Relaxed structures from a DFT study of an N vacancy near the interface of Si3N4 on the polar faces of Al0.25Ga0.75N

They can include metastable forms and reference structures, such as a clean host or a free molecule. Learned potentials proposed many of the starting structures, and made any amorphous part.

A periodic cell (Al40Ga110H42N291Si100, charge -3), relaxed in HSE06:
583
Lattice="11.0371 11.4701 0 -11.9201 11.4701 0 -0.3003 -0.2072 23.7841" pbc="T T T"
H -4.114 10.334 0.019
H 7.217 10.466 0.065
N -1.263 1.228 0.489
N 0.049 6.648 0.532
N -1.713 12.684 0.485
N -0.403 18.121 0.545
N -2.282 4.446 0.688
N -2.748 15.892 0.679
N -5.83 16.515 0.74
N 0.759 3.537 0.841
N -0.893 9.715 0.85
N -7.171 11.089 0.769
N -4.926 13.468 0.81
N -8.088 14.194 0.828
N 5.668 16.532 0.808
N -1.346 21.171 0.834
N -3.15 7.401 0.93
N -6.224 8.062 0.928
N 5.254 8.086 0.918
N 6.594 13.501 0.854
N 3.405 14.221 0.869
N 0.306 15.022 0.865
N -3.612 18.87 0.922
N 1.688 20.385 0.853
N 3.106 5.825 0.979
N 2.135 8.941 1.017
N -3.99 10.441 1.013
N 7.499 10.468 1.041
N 4.43 11.195 0.988
N -10.275 11.9 0.972
N 1.227 11.925 1.035
N 2.666 17.3 0.987
Ga -3.168 13.978 1.238
Ga 1.833 7.149 1.33
Ga -1.3 7.889 1.333
Al -2.203 10.987 1.334
Al 9.268 10.997 1.327
Ga 8.34 14.013 1.261
Ga -1.782 19.349 1.336
Al 0.416 1.699 1.361
Ga -0.496 4.915 1.393
Al 4.768 6.311 1.437
Al -10.633 10.204 1.429
Al 0.906 10.189 1.439
Ga -5.373 11.757 1.41
Ga -8.548 12.379 1.438
Al -0.021 13.167 1.379
Ga -6.232 14.686 1.384
Ga 5.262 14.688 1.421
Ga -0.977 16.364 1.403
Ga -4.092 17.067 1.425
Ga 1.345 18.537 1.381
Ga 2.584 4.123 1.451
Ga -3.619 5.604 1.458
Ga -4.473 8.652 1.546
Ga 6.985 8.677 1.534
Ga -7.571 9.345 1.5
Ga 3.863 9.38 1.496
Ga 6.164 11.812 1.54
Ga 2.957 12.396 1.499
Ga 2.144 15.583 1.473
Al 4.332 17.76 1.473
N 0.37 1.77 3.28
N -2.662 2.542 3.279
N -0.505 4.863 3.31
N -1.368 7.861 3.3
N -2.255 10.959 3.25
N 9.252 10.955 3.251
N -0.092 13.26 3.296
N -3.128 14.001 3.255
N -6.255 14.807 3.349
N -0.959 16.339 3.318
N -1.81 19.328 3.299
N 0.429 21.558 3.338
N 2.585 4.059 3.402
N -3.641 5.569 3.382
N -6.647 6.349 3.393
N 4.842 6.349 3.369
N 1.738 7.101 3.405
N -7.577 9.334 3.426
N 0.84 10.129 3.386
N -5.391 11.686 3.366
N -8.418 12.435 3.386
N 3.061 12.461 3.447
N 5.231 14.816 3.386
N 2.136 15.548 3.425
N -4.089 17.033 3.356
N 1.293 18.599 3.382
N -4.525 8.631 3.456
N 6.968 8.636 3.454
N 3.941 9.355 3.472
N 6.135 11.719 3.47
Al 3.047 5.846 3.9
Al 2.151 8.874 3.924
Ga -0.925 9.671 3.939
Ga -10.226 11.931 3.915
Ga 1.245 11.944 3.926
Ga -1.821 12.731 3.95
Ga -4.92 13.497 3.916
Ga -2.72 15.772 3.948
Al 2.603 17.317 3.928
Ga -1.364 21.13 3.938
Ga -1.367 1.259 3.952
Ga 0.813 3.54 3.958
Ga -2.257 4.311 3.957
Ga -0.015 6.626 3.989
Ga -3.133 7.364 3.978
Al -6.255 8.096 4.019
Al 5.228 8.104 4.012
Ga 7.479 10.447 3.992
Ga -4.02 10.452 3.97
Ga -7.126 11.156 4.034
Ga 4.365 11.163 4.05
Ga 6.581 13.525 3.967
Ga -8.01 14.239 3.981
Ga 3.47 14.252 4.014
Ga 0.361 15.014 3.975
Al -5.828 16.544 3.962
Al 5.657 16.547 3.985
Ga -0.474 18.094 3.999
Ga -3.587 18.827 3.97
Al 1.703 20.336 4.003
N 3.013 5.84 5.839
N -5.802 16.514 5.849
N -1.375 1.234 5.906
N 0.78 3.55 5.915
N -2.223 4.311 5.908
N -5.368 5.059 5.871
N -0.037 6.564 5.945
N -3.145 7.372 5.916
N -6.285 8.141 5.899
N 5.212 8.129 5.898
N -9.311 8.859 5.905
N 2.169 8.864 5.875
N -0.951 9.661 5.892
N -4.056 10.465 5.925
N 7.439 10.459 5.943
N -10.221 11.936 5.892
N 1.254 11.954 5.909
N -1.824 12.708 5.904
N -4.93 13.433 5.896
N 6.557 13.453 5.935
N -8.019 14.223 5.925
N 0.334 15.029 5.933
N -2.666 15.777 5.903
N 2.558 17.327 5.859
N -3.575 18.833 5.911
N -1.378 21.125 5.891
N -7.106 11.135 5.986
N 4.379 11.149 6.008
N 3.459 14.244 5.955
N -0.471 18.037 5.951
Al 1.73 7.106 6.45
Ga -2.706 2.51 6.523
Ga 2.576 4.059 6.509
Al -0.49 4.809 6.515
Ga -3.6 5.57 6.498
Ga -6.704 6.331 6.518
Ga 4.781 6.322 6.497
Ga -1.364 7.884 6.526
Ga 6.987 8.647 6.505
Ga -4.5 8.655 6.505
Al -7.582 9.373 6.525
Al 3.897 9.372 6.492
Ga 0.841 10.152 6.519
Ga -2.266 10.925 6.547
Al -5.37 11.691 6.531
Al 6.116 11.693 6.534
Ga -3.158 13.976 6.514
Ga -6.247 14.735 6.524
Ga 5.231 14.744 6.548
Ga 2.127 15.534 6.532
Al -0.939 16.279 6.53
Ga -4.044 17.034 6.495
Al 1.28 18.572 6.498
Ga -1.807 19.349 6.54
Ga 0.392 1.746 6.554
Ga -10.644 10.153 6.551
Ga 9.22 10.921 6.556
Ga -8.463 12.441 6.559
Ga 3.016 12.446 6.564
Ga -0.055 13.218 6.563
N 1.725 7.089 8.347
N -0.49 4.779 8.406
N -3.655 5.554 8.433
N -4.539 8.629 8.449
N 6.958 8.624 8.445
N -7.561 9.33 8.415
N 3.93 9.328 8.388
N -5.384 11.687 8.435
N 6.105 11.687 8.44
N -0.933 16.262 8.427
N -4.092 17.022 8.432
N 1.279 18.567 8.389
N 0.418 1.697 8.524
N -2.719 2.5 8.462
N 2.61 4 8.469
N -6.657 6.318 8.479
N 4.832 6.306 8.454
N -1.382 7.914 8.464
N -10.636 10.188 8.523
N 0.843 10.193 8.498
N -2.27 10.916 8.498
N 9.215 10.91 8.505
N -8.497 12.469 8.521
N 2.983 12.477 8.528
N -0.028 13.175 8.534
N -3.164 13.972 8.458
N -6.288 14.752 8.483
N 5.188 14.758 8.503
N 2.165 15.482 8.494
N -1.816 19.379 8.483
Ga -2.281 4.31 9.022
Ga -0.044 6.599 8.984
Ga -3.168 7.361 9.009
Al -6.261 8.091 9.028
Al 5.228 8.082 8.995
Ga 4.313 11.132 9.045
Ga -2.725 15.78 9.037
Al -5.814 16.501 9.048
Ga -0.486 18.071 9.037
Ga -3.61 18.825 9.028
Ga -1.39 1.232 9.108
Ga 0.844 3.514 9.12
Al -5.376 5.034 9.053
Ga 3.025 5.814 9.06
Ga -9.329 8.857 9.114
Ga 2.155 8.856 9.064
Ga -4.052 10.41 9.086
Ga 7.426 10.402 9.092
Ga -7.168 11.134 9.063
Ga -1.833 12.704 9.112
Ga -4.941 13.47 9.092
Ga 6.538 13.467 9.093
Al -8.023 14.227 9.094
Al 3.453 14.228 9.109
Ga 0.398 14.985 9.139
Ga 2.575 17.286 9.097
Ga -0.913 9.692 9.182
Al -10.204 11.921 9.161
Al 1.276 11.919 9.157
Ga -1.363 21.159 9.202
N -2.296 4.301 10.941
N -5.363 4.997 10.943
N -0.05 6.622 10.895
N -3.152 7.374 10.914
N -6.282 8.082 10.914
N 5.223 8.065 10.867
N -5.793 16.459 10.939
N -3.583 18.835 10.934
N -1.417 1.281 11.048
N 2.962 5.831 11
N 2.178 8.791 11.013
N -4.052 10.404 11.048
N -7.217 11.041 11.002
N 4.268 11.043 10.983
N -8.021 14.227 10.99
N 3.456 14.232 11.007
N -2.729 15.772 10.96
N 2.511 17.308 11.043
N -0.471 18.102 10.961
N 0.811 3.484 11.114
N -9.312 8.801 11.081
N 7.424 10.395 11.055
N -10.24 11.911 11.078
N 1.243 11.91 11.072
N -1.851 12.751 11.056
N -4.884 13.444 11.059
N 6.589 13.445 11.062
N 0.373 14.958 11.135
N -0.92 9.741 11.197
N -1.371 21.212 11.221
Ga -0.521 4.856 11.507
Ga 4.778 6.274 11.546
Al 3.932 9.246 11.54
Ga -0.959 16.323 11.54
Al 0.346 1.696 11.635
Al -2.699 2.566 11.566
Ga -3.626 5.61 11.567
Ga -6.706 6.266 11.555
Al 1.641 7.059 11.592
Ga -1.388 7.888 11.586
Ga -4.507 8.587 11.557
Ga 6.966 8.574 11.58
Al -7.564 9.262 11.601
Ga -5.457 11.634 11.592
Ga 6.016 11.626 11.593
Al -0.082 13.159 11.645
Al -3.133 14.034 11.581
Ga -6.257 14.693 11.629
Ga 5.221 14.693 11.632
Ga -4.069 17.076 11.602
Ga -1.839 19.358 11.624
Ga -8.455 12.433 11.698
Ga 3.028 12.418 11.699
Al 1.213 18.535 11.684
Ga 2.595 4.059 11.762
Ga -2.342 11.007 11.754
Ga 9.119 11.016 11.764
Ga 2.156 15.519 11.789
Ga -10.548 10.113 11.871
Ga 0.962 10.093 11.86
H 0.23 1.456 13.207
H -0.173 12.955 13.226
H -8.258 12.568 13.274
H 3.245 12.579 13.274
N -2.532 2.921 13.368
N -0.713 5.177 13.425
N -6.493 6.1 13.45
N 5.009 6.097 13.432
N 1.317 7.135 13.416
N -4.532 8.256 13.437
N 4.086 8.694 13.41
N -5.822 11.498 13.424
N 5.662 11.512 13.427
N -2.958 14.383 13.384
N -3.435 5.735 13.48
N -1.533 7.784 13.472
N 6.957 8.246 13.459
N -1.126 16.646 13.47
N -3.845 17.202 13.517
N -1.961 19.259 13.514
N 2.927 4.263 13.632
N -7.452 8.685 13.552
N 0.922 18.617 13.553
N 1.624 9.79 13.731
N -6.358 14.598 13.724
N 5.128 14.618 13.742
N 2.494 15.748 13.665
H 4.22 9.616 13.847
N -9.936 9.822 13.82
N -2.892 11.439 13.81
N 8.576 11.456 13.804
Si -2.342 4.545 13.91
H -0.048 4.513 13.852
H -7.247 9.615 13.949
H -5.394 14.872 13.944
H 6.096 14.889 13.949
Si -2.766 16 13.946
H -0.457 15.985 13.89
Si -3.122 7.379 13.988
Si -6.022 7.61 14.036
Si -3.563 18.857 14.035
Si -0.238 6.821 14.073
Si 5.434 7.62 14.069
Si -0.684 18.293 14.13
Si 2.417 8.241 14.18
Si -7.4 16.132 14.194
Si 4.09 16.127 14.223
H 0.395 2.6 14.276
H -2.146 10.939 14.35
H 0.036 14.086 14.309
Si 1.91 19.808 14.317
H 9.312 10.965 14.364
Si -4.523 11.182 14.487
Si 6.952 11.178 14.498
Si -6.294 12.828 14.461
Si 5.197 12.837 14.466
Si -3.048 13.164 14.572
Si 8.407 13.179 14.557
N 0.513 3.352 14.961
N 0.131 14.822 15.018
Si 2.132 3.873 15.089
Si 1.006 10.489 15.1
Si -10.612 10.588 15.12
N -4.638 12.846 15.149
Si 1.734 15.372 15.139
N 6.838 12.859 15.154
N 1.182 12.176 15.421
N -10.416 12.255 15.387
N -0.719 10.589 15.464
N -1.276 22.111 15.536
N -2.3 4.292 15.575
N -2.705 15.717 15.607
N -5.832 7.653 15.744
N 2.914 7.71 15.654
N -3.068 7.808 15.692
N -7.274 11.944 15.747
N -1.763 13.242 15.745
N -8.578 14.204 15.68
N 2.932 14.231 15.723
N -3.504 19.304 15.739
N -1.394 1.821 15.773
N -0.424 6.751 15.825
N 5.622 7.7 15.78
N -4.917 10.164 15.774
N 6.587 10.18 15.803
N 4.266 11.995 15.79
N -7.252 16.303 15.91
N -0.86 18.242 15.877
Si -0.878 3.447 16.012
Si -1.282 14.868 16.038
N 4.23 16.335 15.951
N 2.329 19.505 16.003
Si -0.472 12.195 16.103
Si -8.913 12.651 16.132
Si -0.116 0.795 16.151
H -2.468 5.077 16.187
N 1.861 5.177 16.215
Si 2.632 12.666 16.174
H -2.885 16.488 16.235
Si -4.476 8.573 16.28
Si 6.974 8.569 16.337
N 1.485 16.713 16.271
Si -1.703 7.543 16.697
Si -7.143 7.93 16.741
Si 4.175 7.954 16.681
N 1.336 9.722 16.656
N -10.238 9.998 16.754
Si -6.248 10.861 16.753
Si 5.284 10.886 16.786
H 6.038 13.618 16.82
Si -7.432 14.84 16.826
Si 4.102 14.843 16.85
Si -2.159 19.03 16.762
H -5.536 13.555 16.941
Si 3.368 5.447 16.952
Si 0.462 5.747 16.995
Si 0.023 17.206 17.014
Si -0.287 10.095 17.078
Si 2.974 16.868 17.078
Si -0.852 21.65 17.156
N 4.171 9.622 17.33
N -7.279 9.577 17.358
N -0.454 4.198 17.458
Si -9.006 9.15 17.452
N 5.364 13.947 17.519
N -0.85 15.665 17.466
N -6.283 13.845 17.574
H -4.675 6.066 17.685
N -1.254 8.896 17.686
H -5.131 17.495 17.733
N -0.519 11.703 17.808
N -9.353 12.829 17.774
N 2.263 12.861 17.838
N -1.663 20.37 17.797
N -0.184 0.293 17.869
N -2.079 6.426 17.928
N 3.933 6.699 17.905
Si 2.519 9.696 17.916
N 3.446 4.036 18.017
N -4.445 8.768 17.994
N -5.158 11.59 18
N 6.458 11.619 18.022
N -2.542 17.872 17.952
N 3.578 18.189 17.961
N 7.025 8.759 18.052
N 3.071 15.481 18.089
H -9.909 12.097 18.186
H 1.978 11.995 18.297
N 0.597 6.732 18.434
H 8.375 13.59 18.355
N 0.138 18.21 18.441
Si -3.548 6.017 18.634
H -3.178 13.562 18.64
Si -4.182 10.379 18.698
Si -4.01 17.441 18.686
Si 7.332 10.331 18.763
Si -9.255 14.219 18.771
Si -1.447 3.895 18.907
Si 5.608 12.907 18.941
N -2.21 13.637 18.932
Si 2.236 14.22 18.865
Si -1.848 15.327 18.903
N -1.861 2.202 18.977
Si -6.087 12.743 18.995
N -3.14 4.465 19.211
Si -0.903 6.517 19.225
N -9.398 8.839 19.192
Si -1.502 12.095 19.228
N -3.561 15.854 19.194
Si -1.376 17.971 19.227
Si -1.497 9.289 19.343
N -2.577 10.694 19.258
Si 9.886 12.147 19.292
N 2.165 8.716 19.377
N 8.947 10.654 19.386
Si -1.839 20.758 19.502
Si 4.269 6.156 19.58
Si -5.007 8.134 19.566
Si 6.372 8.059 19.634
N 4.639 11.719 19.745
Si 3.794 17.773 19.689
N 1.302 3.004 19.822
Si 1.628 7.175 19.834
Si 1.514 10.278 19.767
N -6.988 11.367 19.801
N 0.791 14.483 19.828
Si 1.127 18.729 19.796
N -0.563 4.965 19.929
N -8.08 13.727 19.918
N -1.008 16.442 19.935
N -6.471 16.247 19.962
N 2.53 5.729 20.123
N -4.002 6.872 20.09
N 4.88 7.62 20.147
N -1.612 7.802 20.136
N -6.614 7.943 20.125
N -0.141 10.001 20.1
N 4.941 16.441 20.076
N 2.092 17.332 20.132
N -4.405 18.328 20.12
N 6.559 9.749 20.209
N -4.868 9.765 20.157
N -5.497 13.859 20.241
N 3.232 13.87 20.189
N 5.944 14.08 20.199
N -2.013 19.233 20.178
Si -4.401 4.171 20.316
Si -4.821 15.46 20.272
Si -9.786 10.055 20.435
N -9.808 11.779 20.359
N -0.493 21.36 20.449
Si 1.122 4.632 20.46
Si 0.648 16.111 20.481
N 1.728 11.768 20.574
Si -8.179 12.184 20.641
Si -7.001 14.765 20.613
Si -6.725 9.738 20.652
Si 4.814 10.165 20.661
Si 3.371 12.236 20.732
Si 4.432 14.886 20.66
H -0.442 10.657 20.826
Si 1.114 1.6 20.898
N -0.503 0.951 20.997
N -0.933 12.39 21.019
Si 0.689 13.067 20.978
H -0.847 22.18 20.954
Si -2.793 7.393 21.306
H 0.232 8.249 21.331
Si -3.235 18.843 21.316
N 0.667 7.332 21.379
N 0.245 18.842 21.418
H -0.309 19.696 21.362
N -8.367 9.877 21.536
Si -4.238 10.102 21.755
Si 7.273 10.106 21.798
N -3.549 11.745 22.019
N 7.969 11.77 22.018
N -4.569 15.748 22.02
N -4.134 4.386 22.058
N 0.751 4.829 22.179
N -1.94 6.057 22.209
N -3.305 8.753 22.163
N 8.219 8.752 22.17
N -5.967 10.154 22.248
H -4.361 12.329 22.235
N 0.315 16.309 22.196
N -2.383 17.499 22.225
H 5.463 6.114 22.324
N -7.88 12.406 22.319
N -7.406 15.08 22.256
N 4.108 15.127 22.338
Si -1.663 1.279 22.379
N 1.653 2.296 22.394
N -1.379 3.052 22.394
H -6.026 6.168 22.445
N 5.639 10.346 22.366
H 7.161 12.274 22.395
N 3.658 12.397 22.418
Si -2.101 12.718 22.373
N 1.223 13.798 22.446
N -1.809 14.503 22.396
Si -0.169 6.256 22.495
Si -0.624 17.717 22.503
Si -2.518 4.439 22.696
Si -2.967 15.869 22.682
H 3.122 9.81 22.82
Si -7.444 10.829 22.801
Si -6.155 16.211 22.76
Si 5.331 16.25 22.841
Si 0.361 3.361 22.9
Si -8.513 13.881 22.893
Si 2.995 13.887 22.928
Si -0.078 14.833 22.925
Si 4.142 10.856 23.029
H -1.196 9.498 23.613
H 1.456 20.165 23.617
H -1.704 20.945 23.597
H -3.503 7.344 23.703
H -6.496 7.898 23.693
H 4.951 7.935 23.682
H -3.963 18.834 23.696
